Relaxed structures from a DFT study of interstitial Fe inside the layer in free-standing monolayer 2H-MoSe2

They can include metastable forms and reference structures, such as a clean host or a free molecule. Learned potentials proposed many of the starting structures, and made any amorphous part.

A slab (FeMo36Se72, charge -1, net moment 5 μB), relaxed in r2SCAN+rVV10:
109
Lattice="19.822 0 0 -9.911 17.1663 0 0 0 19" pbc="T T F"
Se -1.649 4.977 7.732
Se -8.076 16.11 7.732
Se 4.779 16.109 7.732
Se 6.618 1.908 7.842
Se 9.906 1.908 7.842
Se 8.262 4.771 7.845
Se 3.31 7.637 7.842
Se 6.612 7.629 7.845
Se 9.912 7.629 7.845
Se 13.214 7.637 7.842
Se -3.313 7.694 7.841
Se 0.015 7.694 7.841
Se -4.944 10.496 7.836
Se -1.649 10.512 7.834
Se 1.646 10.496 7.836
Se 4.954 10.485 7.842
Se 11.57 10.485 7.842
Se -6.555 13.31 7.841
Se -3.283 13.342 7.834
Se -0.015 13.342 7.834
Se 3.257 13.31 7.841
Se -4.891 16.192 7.841
Se -1.649 16.203 7.836
Se 1.593 16.192 7.841
Se 0.005 1.909 7.905
Se 3.322 1.889 7.851
Se 13.203 1.889 7.851
Se 16.52 1.909 7.905
Se 1.646 4.792 7.851
Se 4.955 4.767 7.85
Se 11.57 4.767 7.85
Se 14.879 4.792 7.851
Se 8.262 10.496 7.85
Se 6.586 13.349 7.851
Se 9.938 13.349 7.851
Se 8.262 16.211 7.905
Fe 18.173 0.955 9.492
Mo 1.693 2.884 9.5
Mo 4.971 2.852 9.501
Mo 8.262 2.864 9.501
Mo 11.554 2.852 9.501
Mo 14.831 2.884 9.5
Mo -1.649 3.292 9.499
Mo 3.304 5.739 9.501
Mo 6.61 5.723 9.501
Mo 9.914 5.723 9.501
Mo 13.22 5.738 9.501
Mo -3.272 5.804 9.5
Mo -0.025 5.804 9.5
Mo -4.964 8.612 9.501
Mo -1.649 8.631 9.501
Mo 1.666 8.611 9.501
Mo 4.96 8.583 9.501
Mo 8.262 8.584 9.501
Mo 11.564 8.583 9.501
Mo -6.586 11.422 9.501
Mo -3.294 11.449 9.501
Mo -0.004 11.449 9.501
Mo 3.288 11.422 9.501
Mo 6.596 11.439 9.501
Mo 9.929 11.439 9.501
Mo -8.172 14.29 9.5
Mo -4.912 14.283 9.501
Mo -1.649 14.298 9.501
Mo 1.614 14.283 9.501
Mo 4.874 14.29 9.5
Mo 8.262 14.262 9.5
Mo -9.535 16.952 9.499
Mo 6.237 16.952 9.499
Mo -6.548 17.102 9.5
Mo 3.25 17.102 9.5
Mo -3.272 17.163 9.501
Mo -0.026 17.163 9.501
Se 0.003 1.908 11.091
Se 3.321 1.889 11.15
Se 13.203 1.889 11.15
Se 16.521 1.908 11.091
Se 1.645 4.791 11.15
Se 14.879 4.791 11.15
Se 9.938 13.349 11.15
Se 8.262 16.213 11.091
Se 6.618 1.908 11.16
Se 9.906 1.908 11.16
Se 4.954 4.767 11.152
Se 8.262 4.771 11.157
Se 11.57 4.767 11.152
Se 3.31 7.637 11.16
Se 6.612 7.629 11.157
Se 9.912 7.629 11.157
Se 13.214 7.637 11.16
Se -3.313 7.694 11.16
Se 0.015 7.694 11.16
Se -4.944 10.496 11.166
Se -1.649 10.512 11.168
Se 1.646 10.496 11.166
Se 4.955 10.485 11.16
Se 8.262 10.496 11.152
Se 11.57 10.485 11.159
Se -6.556 13.31 11.16
Se -3.283 13.342 11.168
Se -0.015 13.342 11.168
Se 3.258 13.31 11.16
Se 6.586 13.35 11.15
Se -4.892 16.192 11.16
Se -1.649 16.204 11.166
Se 1.594 16.192 11.16
Se -1.649 4.976 11.268
Se -8.077 16.11 11.268
Se 4.78 16.11 11.268

A slab (FeMo36Se72, charge -1, net moment 3 μB), relaxed in HSE06:
109
Lattice="19.6876 0 0 -9.8438 17.05 0 0 0 19" pbc="T T F"
Se 0.086 1.944 7.788
Se 16.309 1.929 7.799
Se -1.641 4.974 7.751
Se -7.998 15.983 7.751
Se 4.714 15.982 7.759
Se 8.186 16.001 7.8
Se 3.326 1.883 7.871
Se 6.579 1.894 7.898
Se 9.825 1.894 7.899
Se 13.077 1.878 7.875
Se 4.931 4.742 7.903
Se 8.206 4.74 7.906
Se 11.482 4.742 7.901
Se 1.653 4.781 7.871
Se 14.765 4.788 7.878
Se 0.015 7.649 7.891
Se 3.289 7.593 7.898
Se 6.567 7.578 7.906
Se 9.845 7.579 7.906
Se 13.123 7.596 7.898
Se -3.292 7.661 7.885
Se -4.907 10.428 7.897
Se -1.638 10.445 7.898
Se 1.63 10.424 7.899
Se 4.912 10.404 7.9
Se 8.206 10.415 7.901
Se 11.499 10.408 7.898
Se -6.495 13.21 7.885
Se -0.02 13.249 7.9
Se 3.22 13.209 7.892
Se 6.523 13.227 7.876
Se 9.889 13.234 7.878
Se -3.258 13.251 7.898
Se -4.852 16.08 7.891
Se -1.642 16.092 7.899
Se 1.566 16.076 7.892
Fe 18.057 0.953 9.046
Mo 4.936 2.832 9.54
Mo 11.467 2.835 9.54
Mo 1.692 2.871 9.488
Mo 14.717 2.865 9.491
Mo -1.67 3.235 9.456
Mo -0.012 5.749 9.518
Mo 3.279 5.7 9.541
Mo 13.129 5.704 9.539
Mo -3.249 5.777 9.52
Mo -1.641 8.569 9.549
Mo 6.548 11.355 9.54
Mo 9.864 11.359 9.539
Mo -8.104 14.19 9.52
Mo -4.884 14.186 9.549
Mo 4.841 14.182 9.523
Mo 8.199 14.154 9.492
Mo -9.519 16.826 9.457
Mo 6.23 16.856 9.455
Mo -6.512 17.007 9.518
Mo 3.219 16.995 9.523
Mo 6.589 -0.001 9.553
Mo 8.202 2.846 9.555
Mo 6.567 5.686 9.555
Mo 9.845 5.685 9.554
Mo 1.652 8.548 9.553
Mo 4.925 8.521 9.556
Mo 8.205 8.525 9.554
Mo 11.487 8.526 9.554
Mo -4.927 8.554 9.552
Mo -6.54 11.347 9.552
Mo 3.263 11.342 9.554
Mo -3.271 11.372 9.559
Mo -0.005 11.37 9.56
Mo -1.64 14.202 9.56
Mo 1.602 14.186 9.552
Mo -0.03 17.047 9.554
Se -0.038 1.872 10.985
Se 16.415 1.875 11.007
Se 8.192 16.117 11.008
Se 3.272 1.886 11.164
Se 6.564 1.897 11.204
Se 9.841 1.898 11.203
Se 13.127 1.883 11.162
Se 1.628 4.733 11.164
Se 4.916 4.733 11.189
Se 8.206 4.74 11.206
Se 11.497 4.733 11.189
Se 14.787 4.745 11.159
Se -1.64 4.889 11.249
Se -3.287 7.627 11.199
Se 0.009 7.614 11.191
Se 3.284 7.578 11.204
Se 6.567 7.578 11.206
Se 9.846 7.579 11.204
Se 13.127 7.581 11.202
Se -4.913 10.424 11.214
Se -1.638 10.433 11.217
Se 1.635 10.419 11.215
Se 4.923 10.415 11.203
Se 8.207 10.432 11.189
Se 11.489 10.42 11.201
Se -6.522 13.231 11.199
Se 3.247 13.23 11.198
Se -3.268 13.256 11.216
Se -0.012 13.254 11.217
Se 6.552 13.268 11.162
Se 9.863 13.275 11.159
Se -8.069 16.027 11.249
Se 4.786 16.024 11.245
Se -4.886 16.093 11.191
Se -1.643 16.098 11.215
Se 1.597 16.089 11.198

A slab (FeMo36Se72, charge -1, net moment 5 μB), relaxed in HSE06:
109
Lattice="19.6876 0 0 -9.8438 17.05 0 0 0 19" pbc="T T F"
Se -1.642 4.954 7.74
Se -8.016 15.994 7.74
Se 4.732 15.994 7.74
Se 6.571 1.894 7.848
Se 9.833 1.894 7.848
Se -3.295 7.646 7.846
Se 0.011 7.646 7.846
Se 3.284 7.586 7.848
Se 13.119 7.586 7.848
Se -4.914 10.425 7.842
Se -1.642 10.441 7.84
Se 1.63 10.425 7.842
Se 4.915 10.411 7.848
Se 11.488 10.411 7.848
Se -6.511 13.216 7.847
Se 3.227 13.216 7.846
Se -3.264 13.25 7.84
Se -0.021 13.25 7.84
Se -4.858 16.079 7.846
Se -1.642 16.092 7.842
Se 1.574 16.079 7.846
Se 0.013 1.903 7.91
Se 3.299 1.874 7.859
Se 13.104 1.874 7.858
Se 16.391 1.903 7.91
Se 4.917 4.734 7.857
Se 8.202 4.738 7.851
Se 11.486 4.734 7.857
Se 1.631 4.763 7.859
Se 14.772 4.763 7.858
Se 6.563 7.576 7.851
Se 9.84 7.576 7.851
Se 8.202 10.423 7.857
Se 6.534 13.254 7.858
Se 9.869 13.254 7.858
Se 8.202 16.086 7.91
Fe 18.046 0.947 9.498
Mo 4.936 2.83 9.5
Mo 8.202 2.844 9.5
Mo 11.468 2.831 9.5
Mo 1.684 2.867 9.5
Mo 14.72 2.867 9.5
Mo -1.643 3.278 9.5
Mo 3.278 5.702 9.5
Mo 6.562 5.684 9.5
Mo 9.841 5.684 9.5
Mo 13.126 5.702 9.5
Mo -3.258 5.774 9.5
Mo -0.027 5.774 9.5
Mo 4.922 8.524 9.5
Mo 8.202 8.524 9.5
Mo 11.481 8.524 9.5
Mo -4.935 8.554 9.5
Mo -1.642 8.575 9.5
Mo 1.65 8.554 9.5
Mo -6.545 11.342 9.5
Mo 3.26 11.342 9.5
Mo -3.275 11.371 9.5
Mo -0.009 11.371 9.5
Mo 6.544 11.359 9.5
Mo 9.859 11.359 9.5
Mo -8.114 14.185 9.5
Mo -4.88 14.183 9.5
Mo -1.642 14.199 9.5
Mo 1.596 14.183 9.5
Mo 4.83 14.185 9.5
Mo 8.202 14.157 9.5
Mo -9.468 16.832 9.5
Mo 6.184 16.832 9.5
Mo -6.498 16.983 9.5
Mo -3.252 17.045 9.5
Mo -0.032 17.045 9.5
Mo 3.214 16.983 9.5
Se 0.012 1.902 11.089
Se 3.299 1.874 11.142
Se 13.104 1.874 11.142
Se 16.391 1.902 11.089
Se 4.917 4.734 11.143
Se 8.202 4.738 11.15
Se 11.486 4.734 11.143
Se 1.631 4.763 11.142
Se 14.772 4.763 11.142
Se 6.563 7.576 11.15
Se 9.84 7.576 11.15
Se 8.202 10.423 11.143
Se 6.534 13.254 11.142
Se 9.869 13.254 11.142
Se 8.202 16.087 11.089
Se 6.571 1.894 11.152
Se 9.833 1.894 11.152
Se -3.295 7.646 11.154
Se 0.011 7.646 11.154
Se 3.284 7.586 11.152
Se 13.119 7.586 11.152
Se -4.914 10.425 11.159
Se -1.642 10.441 11.161
Se 1.63 10.425 11.159
Se 4.915 10.411 11.152
Se 11.488 10.411 11.152
Se -6.511 13.216 11.154
Se 3.227 13.216 11.154
Se -3.264 13.25 11.161
Se -0.02 13.25 11.161
Se -4.858 16.079 11.154
Se -1.642 16.092 11.159
Se 1.574 16.079 11.154
Se -1.642 4.954 11.26
Se -8.016 15.994 11.26
Se 4.732 15.994 11.26

A slab (FeMo36Se72, charge -1, net moment 3 μB), relaxed in HSE06:
109
Lattice="19.6876 0 0 -9.8438 17.05 0 0 0 19" pbc="T T F"
Se -1.642 4.95 7.749
Se 4.745 16 7.745
Se 6.574 1.892 7.849
Se 9.836 1.892 7.848
Se -3.296 7.639 7.85
Se 3.284 7.589 7.849
Se 13.118 7.584 7.848
Se 0.01 7.653 7.843
Se -4.915 10.422 7.842
Se -1.643 10.441 7.841
Se 1.631 10.428 7.842
Se 4.915 10.414 7.848
Se 11.487 10.409 7.848
Se -6.515 13.216 7.849
Se -3.263 13.249 7.841
Se 3.23 13.22 7.846
Se -0.018 13.251 7.841
Se -8.018 15.993 7.751
Se -4.852 16.075 7.844
Se -1.637 16.091 7.842
Se 1.583 16.081 7.847
Se 0.03 1.906 7.91
Se 3.306 1.87 7.859
Se 13.108 1.876 7.854
Se 16.401 1.916 7.914
Se 4.915 4.733 7.857
Se 8.2 4.737 7.851
Se 11.483 4.732 7.858
Se 1.63 4.77 7.86
Se 14.764 4.756 7.855
Se 6.561 7.576 7.852
Se 9.838 7.575 7.85
Se 8.199 10.421 7.858
Se 9.861 13.249 7.856
Se 6.535 13.256 7.856
Se 8.225 16.084 7.913
Fe 18.043 0.95 9.494
Mo 4.94 2.83 9.501
Mo 8.206 2.842 9.501
Mo 11.472 2.826 9.5
Mo 1.689 2.868 9.5
Mo 14.718 2.868 9.5
Mo -1.608 3.258 9.5
Mo 3.279 5.705 9.501
Mo 6.56 5.682 9.501
Mo 9.839 5.683 9.501
Mo 13.125 5.699 9.501
Mo -3.27 5.757 9.5
Mo -0.035 5.788 9.5
Mo 4.922 8.527 9.501
Mo 8.201 8.522 9.501
Mo 11.479 8.521 9.501
Mo -4.937 8.551 9.501
Mo -1.64 8.574 9.501
Mo 1.649 8.558 9.501
Mo -6.547 11.339 9.501
Mo 3.261 11.347 9.501
Mo -3.276 11.369 9.501
Mo -0.009 11.372 9.501
Mo 6.543 11.363 9.501
Mo 9.857 11.357 9.5
Mo -8.129 14.179 9.5
Mo -4.879 14.184 9.501
Mo -1.64 14.199 9.501
Mo 1.601 14.185 9.501
Mo 4.833 14.187 9.5
Mo 8.203 14.156 9.5
Mo 6.208 16.835 9.499
Mo -9.473 16.864 9.5
Mo -6.49 16.972 9.5
Mo -3.247 17.042 9.501
Mo -0.026 17.044 9.501
Mo 3.223 16.991 9.5
Se 0.029 1.906 11.087
Se 3.305 1.87 11.141
Se 13.109 1.876 11.146
Se 16.403 1.915 11.083
Se 4.915 4.733 11.144
Se 11.484 4.732 11.143
Se 1.629 4.769 11.141
Se 14.765 4.755 11.146
Se 8.199 10.421 11.144
Se 9.861 13.25 11.145
Se 6.536 13.257 11.145
Se 8.225 16.086 11.084
Se 6.574 1.892 11.152
Se 9.836 1.892 11.153
Se 8.2 4.737 11.15
Se -3.296 7.638 11.151
Se 3.284 7.589 11.152
Se 6.561 7.576 11.15
Se 9.838 7.575 11.151
Se 13.118 7.584 11.153
Se 0.01 7.652 11.159
Se -4.915 10.422 11.16
Se -1.643 10.441 11.161
Se 1.631 10.428 11.16
Se 4.915 10.414 11.153
Se 11.487 10.409 11.153
Se -6.516 13.217 11.152
Se -3.263 13.249 11.161
Se 3.231 13.221 11.156
Se -0.018 13.251 11.161
Se -8.019 15.994 11.249
Se -4.853 16.075 11.157
Se -1.637 16.091 11.16
Se 1.583 16.081 11.154
Se -1.642 4.949 11.252
Se 4.746 16 11.255

A slab (FeMo36Se72, charge -2, net moment 2 μB), relaxed in r2SCAN+rVV10:
109
Lattice="19.822 0 0 -9.911 17.1663 0 0 0 19" pbc="T T F"
Se 0.084 2.333 7.576
Se 8.038 15.946 7.687
Se 16.485 1.927 7.802
Se -1.663 4.999 7.815
Se 4.798 16.117 7.836
Se 3.342 1.884 7.937
Se 13.182 1.896 7.911
Se 14.863 4.812 7.918
Se 1.693 4.88 7.931
Se -8.182 16.128 7.943
Se 6.618 1.902 7.969
Se 9.898 1.904 7.963
Se 4.971 4.779 7.974
Se 8.261 4.771 7.982
Se 11.56 4.774 7.961
Se 6.61 7.631 8.003
Se 9.913 7.628 7.999
Se 13.215 7.649 7.982
Se -3.314 7.706 7.961
Se 0.013 7.717 7.96
Se 3.316 7.662 7.987
Se -4.948 10.503 7.993
Se -1.655 10.521 7.988
Se 1.645 10.503 7.991
Se 4.943 10.47 7.996
Se 8.265 10.473 8
Se 11.573 10.481 8.006
Se -6.577 13.319 7.999
Se -3.299 13.347 7.994
Se -0.02 13.343 7.985
Se 3.258 13.308 7.968
Se 6.566 13.269 7.966
Se 9.959 13.312 7.993
Se -4.933 16.19 7.984
Se -1.66 16.2 7.972
Se 1.598 16.189 7.954
Fe 18.54 0.808 8.537
Mo -1.634 3.123 9.409
Mo 6.438 17.034 9.437
Mo 1.682 2.912 9.509
Mo 14.859 2.866 9.523
Mo 4.962 2.859 9.613
Mo 8.261 2.861 9.63
Mo 11.566 2.855 9.6
Mo 6.613 5.716 9.644
Mo 9.92 5.708 9.638
Mo 13.223 5.723 9.607
Mo -3.286 5.778 9.579
Mo -0.017 5.794 9.574
Mo 3.321 5.75 9.626
Mo -4.953 8.603 9.643
Mo -1.652 8.62 9.635
Mo 1.658 8.609 9.647
Mo 6.593 11.404 9.65
Mo 8.238 14.245 9.583
Mo -1.653 14.308 9.647
Mo 1.629 14.295 9.629
Mo 4.904 14.287 9.593
Mo -6.595 17.143 9.623
Mo 3.278 17.138 9.573
Mo -3.289 17.163 9.631
Mo -0.018 17.163 9.623
Mo 4.952 8.582 9.661
Mo 8.263 8.577 9.659
Mo 11.57 8.575 9.653
Mo -6.585 11.425 9.663
Mo -3.3 11.45 9.658
Mo -0.003 11.449 9.653
Mo 3.29 11.432 9.651
Mo 9.916 11.423 9.656
Mo -8.195 14.279 9.666
Mo -4.938 14.291 9.656
Mo 10.047 16.926 9.659
Se -0.027 1.903 11.044
Se 16.596 1.885 11.032
Se 3.261 1.926 11.228
Se 13.258 1.902 11.215
Se 14.899 4.736 11.218
Se -1.647 4.817 11.244
Se 1.63 4.763 11.217
Se 4.921 16.2 11.247
Se 8.183 16.179 11.171
Se 6.602 1.909 11.282
Se 9.927 1.908 11.274
Se 11.59 4.748 11.27
Se 4.949 4.756 11.284
Se 8.267 4.758 11.295
Se -3.301 7.636 11.281
Se -0.001 7.644 11.282
Se 3.297 7.627 11.309
Se 6.609 7.616 11.31
Se 9.92 7.609 11.305
Se 13.229 7.607 11.291
Se -4.941 10.482 11.32
Se -1.65 10.498 11.313
Se 1.646 10.497 11.315
Se 4.945 10.485 11.318
Se 8.259 10.484 11.314
Se 11.569 10.478 11.314
Se -6.573 13.322 11.326
Se 6.587 13.348 11.259
Se -3.292 13.355 11.316
Se -0.002 13.359 11.305
Se 3.29 13.354 11.286
Se 9.904 13.354 11.281
Se -4.94 16.222 11.287
Se -1.649 16.22 11.297
Se 1.649 16.221 11.265
Se -8.122 16.145 11.424

A slab (FeMo36Se72, charge -2, net moment 4 μB), relaxed in r2SCAN+rVV10:
109
Lattice="19.822 0 0 -9.911 17.1663 0 0 0 19" pbc="T T F"
Se -1.65 4.998 7.736
Se -8.058 16.099 7.737
Se 4.759 16.099 7.738
Se 0.062 1.942 7.796
Se 16.46 1.942 7.797
Se 8.262 16.144 7.797
Se 3.34 1.884 7.863
Se 6.622 1.903 7.881
Se 9.9 1.903 7.881
Se 13.182 1.885 7.863
Se 1.651 4.809 7.863
Se 4.957 4.768 7.883
Se 8.261 4.769 7.887
Se 11.565 4.769 7.883
Se 14.871 4.809 7.863
Se 3.308 7.643 7.881
Se 6.61 7.63 7.887
Se 9.913 7.63 7.887
Se 13.214 7.643 7.882
Se -3.312 7.704 7.876
Se 0.012 7.704 7.875
Se -4.941 10.498 7.879
Se -1.65 10.516 7.879
Se 1.641 10.498 7.879
Se 4.947 10.482 7.881
Se 8.261 10.492 7.883
Se 11.576 10.482 7.882
Se -6.546 13.306 7.876
Se -3.28 13.339 7.879
Se -0.02 13.339 7.879
Se 3.247 13.306 7.876
Se 6.573 13.334 7.863
Se 9.949 13.334 7.863
Se -4.883 16.185 7.875
Se -1.649 16.198 7.879
Se 1.585 16.185 7.875
Fe 18.173 0.954 9.07
Mo 1.692 2.883 9.488
Mo 4.97 2.851 9.529
Mo 8.261 2.86 9.542
Mo 11.552 2.851 9.529
Mo 14.83 2.883 9.489
Mo -1.651 3.265 9.464
Mo 3.303 5.738 9.528
Mo 6.607 5.721 9.54
Mo 9.915 5.721 9.54
Mo 13.219 5.738 9.529
Mo -3.267 5.801 9.517
Mo -0.033 5.801 9.516
Mo -4.962 8.613 9.542
Mo -1.65 8.633 9.54
Mo 1.662 8.613 9.541
Mo 4.957 8.584 9.542
Mo 8.261 8.586 9.54
Mo 11.566 8.584 9.542
Mo -6.583 11.422 9.542
Mo -3.294 11.449 9.548
Mo -0.005 11.449 9.548
Mo 3.284 11.423 9.541
Mo 6.594 11.439 9.529
Mo 9.928 11.439 9.529
Mo -8.172 14.296 9.517
Mo -4.91 14.281 9.54
Mo -1.649 14.297 9.548
Mo 1.611 14.281 9.54
Mo 4.872 14.296 9.517
Mo 8.261 14.263 9.489
Mo -9.559 16.965 9.464
Mo 6.26 16.966 9.465
Mo -6.553 17.096 9.517
Mo 3.254 17.097 9.517
Mo -3.271 17.159 9.542
Mo -0.027 17.159 9.541
Se -0.027 1.891 11.007
Se 16.548 1.892 11.008
Se 8.261 16.247 11.007
Se 3.299 1.889 11.162
Se 6.61 1.907 11.196
Se 9.913 1.907 11.196
Se 13.223 1.889 11.162
Se 1.635 4.772 11.162
Se 4.945 4.762 11.183
Se 8.261 4.77 11.196
Se 11.577 4.762 11.184
Se 14.888 4.772 11.162
Se 3.305 7.63 11.196
Se 6.61 7.629 11.196
Se 9.912 7.63 11.196
Se 13.217 7.631 11.196
Se -3.309 7.677 11.192
Se 0.01 7.677 11.192
Se -4.946 10.495 11.21
Se -1.649 10.507 11.213
Se 1.647 10.495 11.21
Se 4.957 10.491 11.196
Se 8.261 10.505 11.183
Se 11.566 10.491 11.196
Se -6.568 13.322 11.192
Se -3.287 13.343 11.213
Se -0.012 13.343 11.213
Se 3.269 13.322 11.192
Se 6.597 13.367 11.162
Se 9.925 13.367 11.162
Se -4.908 16.196 11.193
Se -1.649 16.204 11.21
Se 1.609 16.196 11.192
Se -1.65 4.932 11.263
Se -8.115 16.132 11.264
Se 4.816 16.132 11.264

A slab (FeMo36Se72, charge -2, net moment 6 μB), relaxed in r2SCAN+rVV10:
109
Lattice="19.822 0 0 -9.911 17.1663 0 0 0 19" pbc="T T F"
Se -1.657 4.963 7.711
Se -8.094 16.112 7.701
Se 4.784 16.114 7.734
Se 6.618 1.908 7.84
Se 9.906 1.908 7.844
Se 8.26 4.77 7.846
Se 11.566 4.765 7.849
Se 3.309 7.637 7.841
Se 6.609 7.628 7.845
Se 9.91 7.628 7.846
Se 13.212 7.634 7.844
Se -3.312 7.688 7.843
Se 0.015 7.687 7.847
Se -4.947 10.495 7.84
Se -1.649 10.508 7.835
Se 1.641 10.495 7.832
Se 4.953 10.485 7.843
Se 8.257 10.495 7.848
Se 11.566 10.484 7.843
Se -6.56 13.315 7.841
Se -3.287 13.344 7.834
Se -0.015 13.342 7.836
Se 3.259 13.31 7.844
Se 6.587 13.349 7.85
Se -4.899 16.195 7.844
Se -1.653 16.201 7.833
Se 1.594 16.194 7.844
Se 0.004 1.908 7.897
Se 3.318 1.882 7.856
Se 13.203 1.891 7.85
Se 16.52 1.912 7.909
Se 1.639 4.79 7.856
Se 4.95 4.766 7.85
Se 14.88 4.791 7.853
Se 9.94 13.351 7.853
Se 8.266 16.21 7.906
Mo 6.646 0.002 9.5
Fe 18.184 0.958 9.5
Mo 1.683 2.877 9.501
Mo 4.979 2.853 9.5
Mo 8.259 2.862 9.501
Mo 11.556 2.852 9.501
Mo 14.828 2.884 9.502
Mo -1.644 3.3 9.502
Mo 3.305 5.745 9.501
Mo 6.604 5.72 9.501
Mo 9.913 5.721 9.501
Mo 13.211 5.734 9.502
Mo -3.258 5.795 9.502
Mo -0.056 5.783 9.502
Mo -4.963 8.606 9.501
Mo -1.652 8.626 9.501
Mo 1.673 8.617 9.501
Mo 4.956 8.582 9.501
Mo 8.26 8.585 9.5
Mo 11.561 8.582 9.501
Mo -6.593 11.425 9.5
Mo -3.296 11.448 9.501
Mo -0.004 11.448 9.501
Mo 3.28 11.416 9.501
Mo 6.595 11.442 9.5
Mo 9.921 11.431 9.5
Mo -8.17 14.317 9.5
Mo -4.918 14.283 9.5
Mo -1.65 14.299 9.5
Mo 1.614 14.283 9.501
Mo 4.881 14.294 9.501
Mo 8.26 14.26 9.5
Mo -9.522 16.947 9.5
Mo 6.246 16.955 9.501
Mo -6.588 17.079 9.5
Mo 3.255 17.107 9.501
Mo -0.033 17.158 9.501
Se 0.005 1.907 11.104
Se 3.318 1.881 11.145
Se 16.52 1.911 11.094
Se 1.639 4.79 11.146
Se 9.94 13.352 11.147
Se 8.266 16.21 11.095
Se 6.617 1.908 11.16
Se 9.905 1.907 11.158
Se 13.203 1.89 11.153
Se 4.95 4.765 11.151
Se 8.259 4.77 11.156
Se 11.566 4.765 11.154
Se 14.88 4.791 11.151
Se 3.309 7.637 11.161
Se 6.609 7.629 11.156
Se 9.91 7.629 11.156
Se 13.211 7.635 11.159
Se -3.312 7.689 11.16
Se 0.015 7.687 11.156
Se -4.947 10.496 11.162
Se -1.649 10.509 11.167
Se 1.641 10.496 11.17
Se 4.953 10.485 11.158
Se 8.257 10.495 11.153
Se 11.566 10.484 11.158
Se -6.56 13.315 11.159
Se -3.287 13.344 11.167
Se -0.015 13.342 11.166
Se 3.259 13.31 11.157
Se 6.588 13.349 11.151
Se -4.899 16.195 11.155
Se -1.653 16.201 11.168
Se 1.594 16.193 11.158
Se -1.656 4.963 11.293
Se -8.094 16.111 11.299
Se 4.784 16.113 11.268

A slab (FeMo36Se72, charge -2, net moment 2 μB), relaxed in r2SCAN+rVV10:
109
Lattice="19.822 0 0 -9.911 17.1663 0 0 0 19" pbc="T T F"
Se 7.937 16.028 7.406
Se 13.19 1.914 7.824
Se 16.547 1.969 7.83
Se 11.537 4.76 7.847
Se 14.864 4.781 7.832
Se 9.894 7.605 7.843
Se 13.205 7.622 7.822
Se -3.296 7.652 7.818
Se -4.931 10.489 7.817
Se -1.633 10.499 7.827
Se 1.653 10.484 7.832
Se 4.94 10.456 7.825
Se 8.255 10.463 7.816
Se 11.573 10.481 7.824
Se 3.266 13.326 7.796
Se 6.542 13.267 7.75
Se -0.001 13.351 7.837
Se 9.991 13.354 7.821
Se 1.62 16.211 7.83
Se 4.851 16.194 7.751
Se 9.87 1.906 7.879
Se 8.218 4.739 7.902
Se -1.63 4.822 7.872
Se 1.647 4.795 7.916
Se 0.012 7.647 7.863
Se 3.304 7.615 7.883
Se 6.588 7.588 7.873
Se -6.546 13.349 7.886
Se -3.273 13.35 7.868
Se -4.905 16.192 7.931
Se -1.65 16.214 7.893
Se 6.544 1.894 7.968
Se 4.915 4.708 7.961
Se 3.214 1.847 8.145
Se -0.035 1.879 8.122
Se -8.191 16.199 8.079
Fe 9.512 16.815 8.855
Mo 8.203 14.291 9.32
Mo 6.549 17.122 9.339
Mo 4.928 14.287 9.417
Mo 11.551 2.856 9.504
Mo 14.847 2.858 9.472
Mo 9.899 5.713 9.517
Mo 13.204 5.722 9.485
Mo -3.313 5.775 9.491
Mo -4.955 8.586 9.471
Mo -1.653 8.612 9.493
Mo 1.655 8.613 9.519
Mo 4.956 8.591 9.519
Mo 8.251 8.573 9.498
Mo 11.556 8.574 9.481
Mo -6.572 11.406 9.487
Mo -3.276 11.426 9.495
Mo 0.014 11.447 9.494
Mo 3.302 11.443 9.479
Mo 6.593 11.422 9.462
Mo 9.902 11.434 9.461
Mo -1.616 14.286 9.527
Mo 1.656 14.297 9.483
Mo 0.017 17.157 9.527
Mo 3.283 17.155 9.468
Mo 8.245 2.845 9.572
Mo -1.725 3.011 9.6
Mo 6.588 5.712 9.567
Mo 0.004 5.796 9.567
Mo 3.29 5.76 9.588
Mo -8.177 14.217 9.589
Mo -4.872 14.269 9.577
Mo -3.257 17.129 9.602
Mo 4.929 2.842 9.662
Mo 1.576 3.092 9.735
Mo -6.406 16.976 9.762
Mo 0.936 0.489 10.303
Se 8.394 16.291 10.864
Se 16.481 1.83 11.1
Se 13.219 1.894 11.137
Se 14.858 4.765 11.131
Se 13.212 7.63 11.132
Se -3.321 7.668 11.144
Se -4.935 10.46 11.144
Se 4.962 10.517 11.149
Se 8.256 10.501 11.129
Se 11.55 10.487 11.126
Se 3.326 13.357 11.121
Se 6.62 13.383 11.058
Se 9.837 13.365 11.089
Se 4.983 16.196 11.07
Se 9.934 1.897 11.19
Se 8.265 4.772 11.205
Se 11.568 4.766 11.156
Se -1.716 4.917 11.219
Se 6.611 7.65 11.183
Se 9.912 7.634 11.153
Se -0.014 7.713 11.185
Se 3.311 7.696 11.199
Se -1.633 10.496 11.156
Se 1.666 10.52 11.16
Se -6.523 13.227 11.198
Se -3.229 13.285 11.195
Se 0.042 13.337 11.164
Se -1.571 16.177 11.211
Se 1.686 16.196 11.155
Se 3.233 1.868 11.314
Se 6.625 1.887 11.268
Se 4.944 4.791 11.261
Se 1.645 4.973 11.332
Se -4.744 16.09 11.354
Se -0.121 2.323 11.547
Se -7.911 15.879 11.594
